Relaxed structures from a DFT study of Ga on Si's site at the C core of the basal 90° Shockley partial in SiC (P63mc)

They can include metastable forms and reference structures, such as a clean host or a free molecule. Learned potentials proposed many of the starting structures, and made any amorphous part.

The defect in the dipole's cell (C448GaSi447, charge +1), relaxed in r2SCAN:
896
Lattice="19.5527 -20.1928 -1.5565 17.7566 20.1928 1.5522 0 0 12.3107" pbc="T T T"
C 8.889 -5.504 -0.064
C 17.571 -17.964 -0.012
Si 19.369 -17.339 -0.008
C 19.451 -15.448 -0.01
Si 15.941 -14.79 -0.011
Si 21.244 -14.823 -0.011
C 15.969 -12.903 -0.011
C 21.282 -12.921 -0.013
Si 14.207 -12.27 -0.012
Si 19.513 -12.287 -0.012
Si 24.854 -12.314 -0.02
C 14.205 -10.4 -0.013
C 19.52 -10.395 -0.011
C 24.864 -10.399 -0.014
Si 12.43 -9.786 -0.014
Si 17.743 -9.764 -0.011
Si 23.084 -9.759 -0.012
Si 28.433 -9.765 -0.016
C 12.412 -7.916 -0.019
C 17.721 -7.873 -0.01
C 23.076 -7.846 -0.009
C 28.441 -7.831 -0.009
Si 8.883 -7.35 -0.035
Si 14.171 -7.28 -0.012
Si 19.49 -7.242 -0.009
Si 24.857 -7.205 -0.008
Si 30.234 -7.212 -0.017
C 14.131 -5.405 -0.009
C 19.439 -5.351 -0.007
C 24.83 -5.288 -0.003
C 30.258 -5.289 -0.02
Si 10.644 -4.884 -0.02
Si 5.407 -4.812 -0.021
Si 15.875 -4.748 -0.006
Si 21.202 -4.71 -0.008
Si 32.08 -4.696 -0.011
Si 26.618 -4.63 0.028
C 10.653 -3.056 -0.01
C 5.484 -2.929 -0.017
C 15.779 -2.859 0.002
C 21.092 -2.812 -0.01
C 32.158 -2.785 -0.016
Si 13.991 -2.254 0.004
Si 3.786 -2.239 0.011
Si 19.268 -2.2 -0.004
Si 24.653 -2.13 0.012
Si 30.374 -2.121 -0.028
C 13.797 -0.375 0.032
C 19.067 -0.314 -0.001
C 35.995 -0.304 -0.003
C 26.568 -2.687 0.083
C 4.042 -0.348 0.072
Si 5.924 0.244 0.121
Si 12.001 0.234 0.086
Si 27.193 0.55 0.341
Si 9.408 0.207 1.197
C 8.07 -3.028 1.361
Si 25.063 0.539 1.428
C 8.971 2.095 1.409
C 20.222 -17.98 1.534
Si 22.036 -17.361 1.538
C 22.116 -15.466 1.53
C 16.803 -15.431 1.527
Si 23.921 -14.852 1.521
Si 18.585 -14.805 1.527
C 13.325 -12.882 1.528
C 18.622 -12.911 1.527
C 23.952 -12.939 1.522
Si 16.858 -12.278 1.527
Si 22.179 -12.297 1.525
C 11.549 -10.409 1.526
C 16.86 -10.397 1.527
C 22.19 -10.395 1.527
C 27.54 -10.41 1.522
Si 9.773 -9.803 1.523
Si 15.085 -9.773 1.527
Si 20.409 -9.763 1.528
Si 25.761 -9.76 1.525
C 9.765 -7.942 1.511
C 15.064 -7.892 1.526
C 20.392 -7.862 1.53
C 25.762 -7.834 1.529
Si 11.529 -7.321 1.525
Si 16.824 -7.255 1.529
Si 22.167 -7.229 1.53
Si 27.548 -7.197 1.534
C 6.255 -5.456 1.516
C 11.509 -5.464 1.529
C 16.775 -5.371 1.532
C 22.121 -5.331 1.532
C 27.556 -5.27 1.545
Si 8.029 -4.874 1.456
Si 13.242 -4.785 1.53
Si 18.527 -4.727 1.533
Si 23.892 -4.683 1.533
Si 29.382 -4.666 1.532
C 2.882 -2.871 1.542
C 13.169 -2.898 1.543
C 18.419 -2.833 1.536
C 23.783 -2.783 1.534
C 29.449 -2.76 1.532
Si 6.372 -2.357 1.525
Si 11.394 -2.311 1.528
Si 16.612 -2.217 1.543
Si 21.942 -2.181 1.533
Si 33.111 -2.18 1.529
C 21.707 -0.294 1.53
C 33.342 -0.283 1.509
Si 19.897 0.331 1.54
Si 35.158 0.341 1.53
Si 29.93 0.407 1.514
C 19.734 2.221 1.543
Si 10.772 2.749 1.513
Si 5.174 2.795 1.546
Si 21.47 2.871 1.541
Si 31.861 2.903 1.543
C 5.245 4.697 1.536
C 10.691 4.66 1.529
C 16.075 4.714 1.544
C 21.401 4.751 1.545
C 31.92 4.782 1.543
Si 7.061 5.303 1.504
Si 12.47 5.312 1.536
Si 17.839 5.357 1.543
Si 23.146 5.409 1.55
Si 28.428 5.466 1.547
C 7.075 7.229 1.527
C 12.445 7.23 1.54
C 17.802 7.252 1.544
C 23.121 7.284 1.546
C 28.427 7.324 1.542
Si 10.653 7.856 1.539
Si 16.013 7.869 1.543
Si 21.341 7.891 1.544
Si 26.652 7.922 1.547
C 10.659 9.778 1.544
C 16.008 9.766 1.545
C 21.33 9.766 1.542
C 26.644 9.778 1.537
Si 14.229 10.402 1.545
Si 19.557 10.397 1.543
Si 24.867 10.387 1.539
C 14.251 12.312 1.548
C 19.571 12.287 1.545
C 24.866 12.251 1.535
Si 16.04 12.928 1.547
Si 21.346 12.9 1.542
C 16.093 14.825 1.549
C 21.386 14.78 1.543
Si 17.89 15.449 1.55
Si 27.655 -2.111 1.596
C 11.153 -0.434 1.599
C 1.334 -0.318 1.552
C 16.405 -0.332 1.561
Si 3.147 0.303 1.569
Si 14.577 0.288 1.585
C 3.34 2.194 1.554
C 14.411 2.179 1.562
C 30.083 2.291 1.554
C 24.92 2.381 1.552
Si 16.165 2.823 1.552
Si 26.666 3.002 1.595
C 26.668 4.848 1.57
C 17.997 17.347 1.556
Si 16.251 17.992 1.553
C 28.153 -0.244 1.703
C 6.74 -0.523 1.757
C 8.275 -0.526 2.469
Si 8.807 -2.355 2.904
Si 8.882 -7.337 3.045
C 8.877 -5.48 3.019
Si 10.617 -4.831 3.05
Si 24.684 -2.131 3.044
C 30.784 -0.251 3.019
C 24.415 -0.243 3.004
Si 7.949 2.716 2.966
C 7.955 4.641 3.025
C 17.566 -17.964 3.066
Si 19.364 -17.338 3.069
C 19.448 -15.447 3.067
Si 15.951 -14.778 3.067
Si 21.241 -14.821 3.066
C 15.976 -12.897 3.067
C 21.28 -12.92 3.064
Si 14.21 -12.272 3.068
Si 19.512 -12.287 3.066
Si 24.856 -12.316 3.058
C 14.207 -10.403 3.066
C 19.519 -10.395 3.067
C 24.867 -10.4 3.064
Si 12.433 -9.791 3.064
Si 17.742 -9.765 3.067
Si 23.085 -9.76 3.066
Si 28.434 -9.767 3.064
C 12.419 -7.926 3.059
C 17.72 -7.874 3.068
C 23.077 -7.846 3.068
C 28.442 -7.832 3.073
Si 14.173 -7.281 3.063
Si 19.489 -7.243 3.069
Si 24.858 -7.207 3.068
Si 30.234 -7.213 3.075
C 14.134 -5.407 3.065
C 19.437 -5.352 3.071
C 24.832 -5.291 3.069
C 30.26 -5.289 3.083
Si 5.409 -4.816 3.065
Si 15.874 -4.745 3.071
Si 21.2 -4.711 3.071
Si 32.085 -4.702 3.074
Si 26.621 -4.632 3.073
C 5.492 -2.94 3.072
C 10.573 -2.942 3.058
C 15.774 -2.853 3.079
C 21.088 -2.816 3.072
C 32.173 -2.799 3.079
C 26.574 -2.691 3.072
Si 3.783 -2.247 3.08
Si 13.979 -2.246 3.085
Si 19.267 -2.201 3.076
Si 30.401 -2.127 3.071
C 13.705 -0.366 3.141
C 3.966 -0.35 3.11
C 19.063 -0.316 3.076
C 35.991 -0.302 3.077
Si 5.765 0.242 3.146
Si 0.501 0.323 3.095
Si 17.253 0.313 3.089
Si 22.549 0.364 3.052
Si 32.557 0.372 3.058
C 6.064 2.131 3.067
C 11.666 2.119 3.1
C 17.086 2.205 3.087
C 22.362 2.248 3.081
C 32.703 2.258 3.078
C 27.528 2.375 3.142
Si 13.457 2.779 3.091
Si 18.832 2.846 3.082
Si 24.071 2.937 3.102
Si 34.485 2.877 3.077
Si 29.28 3.005 3.088
C 13.381 4.68 3.081
C 18.747 4.731 3.082
C 24.035 4.802 3.098
C 29.3 4.85 3.082
Si 9.764 5.274 3.061
Si 15.157 5.333 3.082
Si 20.501 5.378 3.083
Si 31.072 5.442 3.081
Si 25.783 5.452 3.104
C 9.759 7.208 3.076
C 15.124 7.239 3.082
C 20.466 7.264 3.083
C 25.772 7.313 3.089
Si 7.979 7.857 3.069
Si 13.332 7.857 3.081
Si 18.683 7.88 3.082
Si 23.994 7.908 3.085
Si 29.312 7.925 3.081
C 13.333 9.768 3.084
C 18.673 9.766 3.082
C 23.984 9.771 3.079
Si 11.554 10.416 3.082
Si 16.898 10.399 3.083
Si 22.211 10.393 3.081
C 11.568 12.345 3.086
C 16.918 12.298 3.085
C 22.216 12.271 3.08
Si 13.366 12.948 3.085
Si 18.699 12.918 3.084
Si 23.99 12.871 3.073
C 18.75 14.808 3.087
C 13.409 14.853 3.086
Si 20.537 15.428 3.085
Si 15.22 15.465 3.088
C 15.32 17.367 3.09
Si 18.907 17.979 3.095
Si 11.819 0.22 3.188
Si 27.856 0.573 3.418
Si 8.341 0.215 4.292
C 8.055 -3.007 4.495
Si 29.989 0.544 4.499
C 8.795 2.081 4.502
C 20.22 -17.978 4.606
Si 22.032 -17.358 4.608
C 22.115 -15.464 4.602
C 16.802 -15.433 4.606
Si 23.92 -14.85 4.596
Si 18.585 -14.807 4.607
C 13.323 -12.887 4.607
C 18.621 -12.912 4.606
C 23.951 -12.938 4.596
Si 16.858 -12.278 4.607
Si 22.179 -12.296 4.602
C 11.55 -10.409 4.603
C 16.859 -10.397 4.607
C 22.19 -10.395 4.604
C 27.539 -10.411 4.599
Si 9.773 -9.804 4.598
Si 15.085 -9.771 4.605
Si 20.41 -9.762 4.606
Si 25.761 -9.76 4.603
C 9.766 -7.945 4.583
C 15.063 -7.89 4.604
C 20.393 -7.86 4.607
C 25.76 -7.832 4.607
Si 11.529 -7.32 4.589
Si 16.824 -7.255 4.607
Si 22.17 -7.227 4.607
Si 27.544 -7.188 4.612
C 6.256 -5.462 4.597
C 11.508 -5.46 4.582
C 16.773 -5.371 4.61
C 22.128 -5.326 4.609
C 27.533 -5.247 4.623
Si 8.02 -4.866 4.556
Si 13.248 -4.796 4.604
Si 18.526 -4.727 4.61
Si 23.904 -4.676 4.607
Si 29.337 -4.617 4.609
C 2.885 -2.865 4.621
C 13.183 -2.918 4.614
C 18.416 -2.834 4.614
C 23.817 -2.767 4.601
C 29.333 -2.634 4.606
Si 11.413 -2.365 4.627
Si 6.375 -2.297 4.608
Si 16.612 -2.216 4.618
Si 21.954 -2.179 4.605
Si 33.123 -2.18 4.61
C 1.35 -0.317 4.642
C 16.414 -0.331 4.625
C 21.714 -0.295 4.587
C 33.347 -0.284 4.606
Si 14.597 0.288 4.642
Si 19.897 0.331 4.608
Si 35.156 0.341 4.616
Si 25.117 0.398 4.591
C 3.36 2.189 4.634
C 14.407 2.18 4.626
C 19.733 2.22 4.619
C 24.962 2.287 4.629
C 30.134 2.386 4.621
Si 10.689 2.682 4.602
Si 5.203 2.781 4.627
Si 16.166 2.825 4.623
Si 21.466 2.871 4.618
Si 31.894 2.943 4.619
C 10.656 4.619 4.611
C 5.254 4.687 4.615
C 16.077 4.714 4.621
C 21.399 4.752 4.622
C 26.665 4.835 4.645
C 31.938 4.808 4.619
Si 7.067 5.29 4.588
Si 12.453 5.291 4.617
Si 17.841 5.358 4.621
Si 23.141 5.421 4.626
Si 28.427 5.455 4.63
C 7.079 7.221 4.604
C 12.437 7.215 4.619
C 17.802 7.252 4.621
C 23.118 7.291 4.624
C 28.427 7.317 4.622
Si 10.652 7.849 4.615
Si 16.013 7.869 4.621
Si 21.34 7.893 4.622
Si 26.652 7.92 4.625
C 10.659 9.773 4.619
C 16.008 9.766 4.621
C 21.328 9.768 4.62
C 26.644 9.776 4.615
Si 14.23 10.402 4.621
Si 19.556 10.398 4.621
Si 24.868 10.388 4.617
C 14.251 12.313 4.623
C 19.571 12.287 4.622
C 24.867 12.255 4.612
Si 16.04 12.929 4.623
Si 21.346 12.899 4.62
C 16.092 14.826 4.626
C 21.386 14.779 4.622
Si 17.89 15.45 4.627
C 17.997 17.35 4.633
Si 16.249 17.993 4.631
Si 27.389 -2.082 4.663
C 6.59 -0.403 4.688
Si 3.177 0.299 4.667
Si 26.667 2.984 4.668
C 11.025 -0.538 4.837
C 26.898 -0.236 4.768
C 9.482 -0.557 5.512
Si 8.974 -2.385 5.97
C 17.571 -17.964 6.143
Si 19.369 -17.339 6.147
C 19.451 -15.448 6.145
Si 15.941 -14.79 6.144
Si 21.244 -14.823 6.144
C 15.969 -12.904 6.144
C 21.282 -12.921 6.142
Si 14.207 -12.27 6.144
Si 19.513 -12.287 6.144
Si 24.854 -12.314 6.135
C 14.205 -10.401 6.143
C 19.52 -10.395 6.144
C 24.864 -10.399 6.141
Si 12.43 -9.786 6.141
Si 17.743 -9.764 6.144
Si 23.084 -9.759 6.143
Si 28.433 -9.765 6.14
C 12.412 -7.916 6.136
C 17.721 -7.873 6.145
C 23.076 -7.846 6.146
C 28.441 -7.831 6.146
Si 8.883 -7.35 6.12
Si 14.171 -7.28 6.143
Si 19.49 -7.242 6.146
Si 24.857 -7.205 6.147
Si 30.234 -7.213 6.138
C 8.889 -5.505 6.092
C 14.131 -5.406 6.147
C 19.439 -5.351 6.148
C 30.258 -5.289 6.135
Si 10.644 -4.887 6.136
Si 5.408 -4.811 6.134
Si 15.874 -4.747 6.15
Si 21.202 -4.71 6.147
Si 32.08 -4.695 6.144
C 10.652 -3.06 6.146
C 5.486 -2.927 6.136
C 21.092 -2.812 6.145
C 32.158 -2.785 6.14
Si 30.374 -2.121 6.128
C 24.271 -0.261 6.108
C 30.64 -0.223 6.083
Si 22.499 0.36 6.136
Si 32.504 0.376 6.128
C 11.691 2.12 6.133
Si 7.958 2.72 6.095
C 7.958 4.644 6.126
Si 9.764 5.277 6.15
Si 7.979 7.857 6.147
C 24.83 -5.288 6.152
Si 26.618 -4.63 6.183
C 15.777 -2.857 6.157
C 26.569 -2.687 6.238
Si 13.987 -2.252 6.16
Si 3.787 -2.238 6.166
Si 19.268 -2.2 6.151
Si 24.654 -2.131 6.167
C 13.789 -0.366 6.184
C 4.047 -0.346 6.226
C 19.067 -0.314 6.154
C 35.995 -0.304 6.152
Si 11.988 0.23 6.228
Si 0.494 0.325 6.168
Si 17.245 0.313 6.167
C 6.093 2.14 6.183
C 17.082 2.204 6.162
C 22.355 2.248 6.155
C 32.694 2.258 6.156
C 27.517 2.357 6.219
Si 13.468 2.791 6.156
Si 18.83 2.844 6.16
Si 24.068 2.94 6.151
Si 34.482 2.873 6.158
Si 29.272 2.96 6.175
C 13.385 4.687 6.157
C 18.747 4.73 6.16
C 24.033 4.802 6.159
C 29.294 4.823 6.167
Si 15.16 5.336 6.159
Si 20.501 5.377 6.161
Si 31.066 5.433 6.16
Si 25.783 5.45 6.177
C 9.759 7.21 6.152
C 15.126 7.24 6.159
C 20.466 7.263 6.161
C 25.772 7.311 6.166
Si 13.333 7.856 6.158
Si 18.683 7.879 6.16
Si 23.994 7.908 6.162
Si 29.312 7.926 6.159
C 13.335 9.766 6.158
C 18.673 9.766 6.16
C 23.984 9.771 6.157
Si 11.556 10.412 6.158
Si 16.898 10.399 6.161
Si 22.211 10.393 6.159
C 11.574 12.334 6.162
C 16.918 12.299 6.162
C 22.217 12.27 6.158
Si 13.369 12.945 6.163
Si 18.699 12.919 6.162
Si 23.991 12.868 6.152
C 13.414 14.85 6.167
C 18.751 14.81 6.164
Si 20.538 15.431 6.163
Si 15.223 15.463 6.166
C 15.327 17.365 6.17
Si 18.909 17.979 6.175
Si 5.932 0.244 6.278
Si 27.193 0.55 6.496
Si 9.404 0.204 7.364
C 8.069 -3.029 7.517
Si 8.029 -4.875 7.612
Si 25.063 0.539 7.584
C 8.968 2.093 7.572
C 20.222 -17.98 7.688
Si 22.036 -17.362 7.691
C 22.116 -15.466 7.684
C 16.803 -15.431 7.683
Si 23.922 -14.853 7.677
Si 18.586 -14.805 7.683
C 13.325 -12.882 7.683
C 18.622 -12.912 7.682
C 23.952 -12.94 7.677
Si 16.858 -12.278 7.682
Si 22.18 -12.297 7.681
C 11.549 -10.409 7.681
C 16.86 -10.397 7.682
C 22.19 -10.395 7.682
C 27.537 -10.404 7.678
Si 9.773 -9.803 7.678
Si 15.085 -9.773 7.682
Si 20.409 -9.763 7.683
Si 25.76 -9.758 7.68
C 9.765 -7.942 7.666
C 15.064 -7.892 7.681
C 20.392 -7.862 7.685
C 25.761 -7.832 7.685
Si 11.529 -7.321 7.681
Si 16.824 -7.255 7.684
Si 22.167 -7.229 7.685
Si 27.548 -7.196 7.689
C 6.255 -5.457 7.67
C 11.509 -5.464 7.685
C 16.775 -5.371 7.687
C 22.121 -5.331 7.687
C 27.556 -5.27 7.7
Si 13.241 -4.785 7.685
Si 18.527 -4.727 7.688
Si 23.892 -4.683 7.688
Si 29.382 -4.666 7.687
C 2.882 -2.871 7.696
C 13.168 -2.898 7.697
C 18.419 -2.833 7.691
C 23.783 -2.783 7.689
C 29.45 -2.76 7.688
Si 6.37 -2.358 7.681
Si 11.393 -2.311 7.681
Si 16.612 -2.216 7.698
Si 21.942 -2.181 7.688
Si 33.111 -2.18 7.684
C 11.153 -0.434 7.745
C 1.333 -0.318 7.706
C 16.404 -0.332 7.714
C 21.707 -0.294 7.685
C 33.342 -0.283 7.664
Si 3.147 0.303 7.721
Si 14.576 0.288 7.74
Si 19.897 0.331 7.695
Si 35.158 0.341 7.685
Si 29.93 0.407 7.67
C 3.337 2.194 7.702
C 14.407 2.18 7.7
C 19.734 2.221 7.698
C 30.083 2.291 7.71
C 24.92 2.381 7.707
Si 10.77 2.748 7.679
Si 5.17 2.796 7.694
Si 16.162 2.823 7.699
Si 21.469 2.871 7.697
Si 31.861 2.903 7.698
C 5.244 4.697 7.689
C 10.69 4.659 7.689
C 16.074 4.714 7.699
C 21.401 4.751 7.7
C 26.668 4.848 7.725
C 31.92 4.782 7.698
Si 7.059 5.304 7.667
Si 12.469 5.312 7.7
Si 17.838 5.357 7.699
Si 23.146 5.409 7.705
Si 28.428 5.466 7.702
C 7.075 7.23 7.681
C 12.444 7.229 7.698
C 17.802 7.252 7.699
C 23.121 7.284 7.701
C 28.427 7.324 7.697
Si 10.653 7.855 7.693
Si 16.012 7.869 7.699
Si 21.341 7.891 7.699
Si 26.652 7.922 7.702
C 10.659 9.778 7.695
C 16.008 9.766 7.699
C 21.33 9.766 7.698
C 26.644 9.778 7.693
Si 14.229 10.402 7.699
Si 19.557 10.397 7.699
Si 24.867 10.387 7.695
C 14.251 12.312 7.701
C 19.571 12.288 7.7
C 24.865 12.251 7.69
Si 16.04 12.928 7.702
Si 21.347 12.9 7.697
C 16.093 14.825 7.704
C 21.387 14.781 7.698
Si 17.89 15.449 7.705
C 17.997 17.347 7.711
Si 16.251 17.992 7.708
Si 27.655 -2.111 7.751
Si 26.666 3.002 7.75
C 6.738 -0.525 7.912
C 28.153 -0.243 7.858
C 8.27 -0.53 8.629
Si 8.805 -2.354 9.061
Si 7.919 2.711 9.131
C 17.568 -17.964 9.221
Si 19.365 -17.339 9.225
C 19.449 -15.448 9.222
Si 15.951 -14.778 9.223
Si 21.242 -14.822 9.221
C 15.976 -12.897 9.222
C 21.281 -12.921 9.22
Si 14.21 -12.272 9.223
Si 19.512 -12.287 9.222
Si 24.858 -12.315 9.213
C 14.207 -10.403 9.222
C 19.52 -10.396 9.222
C 24.866 -10.399 9.219
Si 12.433 -9.791 9.219
Si 17.742 -9.765 9.222
Si 23.085 -9.76 9.221
Si 28.433 -9.764 9.219
C 12.419 -7.926 9.215
C 17.72 -7.874 9.223
C 23.076 -7.846 9.223
C 28.441 -7.83 9.228
Si 8.882 -7.336 9.2
Si 14.173 -7.281 9.219
Si 19.489 -7.243 9.224
Si 24.857 -7.205 9.223
Si 30.234 -7.212 9.23
C 8.877 -5.48 9.175
C 14.134 -5.406 9.22
C 19.437 -5.352 9.226
C 24.832 -5.29 9.224
C 30.26 -5.289 9.239
Si 5.407 -4.818 9.219
Si 10.617 -4.827 9.206
Si 15.875 -4.746 9.226
Si 21.2 -4.711 9.226
Si 32.085 -4.702 9.23
Si 26.621 -4.632 9.228
C 5.489 -2.943 9.226
C 10.573 -2.937 9.213
C 15.776 -2.855 9.234
C 21.088 -2.816 9.227
C 32.173 -2.799 9.235
C 26.574 -2.691 9.228
Si 3.78 -2.248 9.235
Si 13.982 -2.247 9.241
Si 19.266 -2.201 9.231
Si 24.684 -2.131 9.2
Si 30.402 -2.127 9.226
C 19.062 -0.316 9.231
C 30.784 -0.251 9.174
C 35.991 -0.303 9.232
C 24.414 -0.243 9.16
Si 0.501 0.323 9.249
Si 17.251 0.313 9.243
Si 22.548 0.364 9.207
Si 32.557 0.372 9.214
C 6.035 2.13 9.21
C 11.724 2.089 9.163
C 17.08 2.204 9.239
C 22.361 2.248 9.236
C 32.703 2.258 9.233
Si 13.453 2.776 9.238
Si 18.828 2.846 9.236
Si 34.486 2.876 9.233
Si 29.28 3.005 9.243
C 7.953 4.642 9.182
C 13.381 4.683 9.238
C 18.746 4.731 9.237
C 29.3 4.85 9.237
Si 9.766 5.291 9.23
Si 15.153 5.334 9.239
Si 20.5 5.377 9.238
Si 31.072 5.442 9.237
C 9.753 7.226 9.222
C 15.126 7.241 9.237
C 20.466 7.263 9.238
C 25.772 7.313 9.244
Si 7.978 7.864 9.223
Si 13.334 7.863 9.239
Si 18.683 7.879 9.237
Si 23.994 7.908 9.24
Si 29.312 7.925 9.237
C 13.334 9.773 9.237
C 18.673 9.766 9.237
C 23.984 9.771 9.235
Si 11.553 10.416 9.237
Si 16.898 10.399 9.238
Si 22.21 10.393 9.236
C 11.568 12.345 9.24
C 16.918 12.299 9.24
C 22.216 12.271 9.235
Si 13.366 12.948 9.24
Si 18.699 12.918 9.239
Si 23.99 12.871 9.229
C 18.75 14.808 9.242
C 13.409 14.853 9.241
Si 20.537 15.427 9.24
Si 15.22 15.465 9.243
C 15.32 17.367 9.245
Si 18.907 17.978 9.25
C 3.96 -0.352 9.264
C 13.713 -0.373 9.294
Si 5.757 0.241 9.299
Si 11.832 0.231 9.329
C 27.528 2.375 9.298
Si 24.071 2.937 9.257
C 24.035 4.802 9.254
Si 25.783 5.452 9.259
Si 27.856 0.573 9.574
Si 8.316 0.215 10.455
C 9.766 -7.944 10.739
Si 11.528 -7.319 10.744
C 11.508 -5.458 10.737
Si 8.02 -4.865 10.711
C 8.053 -3.007 10.651
C 21.713 -0.295 10.743
Si 25.116 0.397 10.747
Si 29.989 0.544 10.654
C 8.673 2.045 10.657
Si 7.069 5.29 10.743
C 20.221 -17.978 10.763
Si 22.034 -17.359 10.767
C 22.115 -15.464 10.759
C 16.802 -15.433 10.761
Si 23.921 -14.852 10.752
Si 18.585 -14.807 10.762
C 13.323 -12.887 10.762
C 18.622 -12.912 10.761
C 23.952 -12.939 10.752
Si 16.858 -12.278 10.762
Si 22.18 -12.297 10.758
C 11.55 -10.409 10.758
C 16.859 -10.397 10.762
C 22.19 -10.395 10.76
C 27.536 -10.405 10.755
Si 9.773 -9.804 10.753
Si 15.085 -9.771 10.76
Si 20.41 -9.762 10.761
Si 25.76 -9.757 10.758
C 15.063 -7.89 10.76
C 20.393 -7.86 10.762
C 25.759 -7.83 10.763
Si 16.824 -7.255 10.762
Si 22.17 -7.227 10.763
Si 27.543 -7.187 10.767
C 6.255 -5.462 10.752
C 16.774 -5.372 10.765
C 22.128 -5.326 10.764
C 27.533 -5.246 10.778
Si 13.248 -4.795 10.759
Si 18.527 -4.727 10.766
Si 23.903 -4.676 10.763
Si 29.337 -4.617 10.764
C 2.884 -2.866 10.777
C 13.184 -2.918 10.769
C 18.417 -2.834 10.769
C 23.816 -2.767 10.756
C 29.334 -2.634 10.761
Si 11.416 -2.354 10.782
Si 6.369 -2.301 10.764
Si 16.613 -2.217 10.773
Si 21.954 -2.179 10.76
Si 33.123 -2.18 10.765
Si 27.389 -2.082 10.819
C 6.574 -0.415 10.842
C 1.348 -0.318 10.797
C 16.416 -0.332 10.781
C 33.347 -0.284 10.761
Si 3.174 0.298 10.823
Si 14.596 0.288 10.797
Si 19.896 0.331 10.763
Si 35.157 0.341 10.772
C 3.355 2.187 10.79
C 14.406 2.178 10.781
C 19.729 2.22 10.774
C 24.962 2.287 10.785
C 30.134 2.386 10.776
Ga 10.661 2.676 10.766
Si 5.196 2.78 10.782
Si 16.161 2.824 10.778
Si 21.464 2.871 10.773
Si 31.894 2.943 10.775
Si 26.667 2.984 10.824
C 5.253 4.686 10.77
C 10.657 4.732 10.766
C 16.077 4.715 10.776
C 21.398 4.752 10.777
C 26.665 4.835 10.8
C 31.938 4.808 10.775
Si 12.442 5.307 10.772
Si 17.839 5.357 10.776
Si 23.141 5.421 10.782
Si 28.427 5.455 10.785
C 7.08 7.224 10.76
C 12.447 7.234 10.774
C 17.803 7.252 10.776
C 23.118 7.291 10.779
C 28.427 7.317 10.778
Si 10.652 7.85 10.77
Si 16.013 7.869 10.776
Si 21.339 7.893 10.777
Si 26.652 7.92 10.78
C 10.658 9.777 10.774
C 16.008 9.767 10.777
C 21.328 9.768 10.775
C 26.644 9.776 10.771
Si 14.229 10.404 10.776
Si 19.556 10.397 10.777
Si 24.868 10.388 10.772
C 14.25 12.314 10.778
C 19.57 12.287 10.778
C 24.867 12.255 10.767
Si 16.04 12.929 10.779
Si 21.345 12.899 10.775
C 16.092 14.826 10.781
C 21.385 14.778 10.777
Si 17.89 15.45 10.782
C 17.997 17.35 10.788
Si 16.249 17.993 10.786
C 26.897 -0.236 10.923
C 11.033 -0.528 10.995
C 9.483 -0.553 11.664
Si 8.975 -2.38 12.123
C 30.64 -0.223 12.239
Si 7.941 2.713 12.237
C 24.27 -0.261 12.263
Si 0.494 0.324 12.324
Si 17.244 0.313 12.323
Si 22.498 0.36 12.291
Si 32.505 0.376 12.284
C 6.075 2.139 12.347
C 17.078 2.204 12.32
C 22.354 2.248 12.31
C 32.694 2.258 12.311
Si 13.472 2.788 12.323
Si 18.827 2.844 12.316
Si 24.068 2.94 12.307
Si 34.483 2.873 12.314
Si 29.272 2.96 12.331
C 7.958 4.644 12.28
C 13.386 4.69 12.311
C 18.746 4.73 12.316
C 24.033 4.802 12.314
C 29.294 4.823 12.322
Si 9.766 5.296 12.292
Si 15.157 5.337 12.313
Si 20.5 5.376 12.316
Si 31.066 5.433 12.315
Si 25.783 5.45 12.333
C 9.753 7.229 12.318
C 15.128 7.242 12.315
C 20.466 7.263 12.316
C 25.772 7.311 12.321
Si 7.978 7.864 12.304
Si 13.336 7.862 12.311
Si 18.682 7.879 12.316
Si 23.994 7.908 12.317
Si 29.312 7.926 12.314
C 13.336 9.771 12.316
C 18.673 9.766 12.316
C 23.984 9.771 12.312
Si 11.555 10.412 12.314
Si 16.897 10.399 12.316
Si 22.21 10.393 12.314
C 11.574 12.334 12.318
C 16.917 12.299 12.318
C 22.216 12.27 12.313
Si 13.368 12.945 12.319
Si 18.699 12.918 12.317
Si 23.991 12.868 12.308
C 13.414 14.85 12.322
C 18.75 14.809 12.32
Si 20.538 15.43 12.319
Si 15.223 15.463 12.321
C 15.327 17.365 12.325
Si 18.909 17.979 12.33
C 11.758 2.09 12.384
C 27.517 2.357 12.374
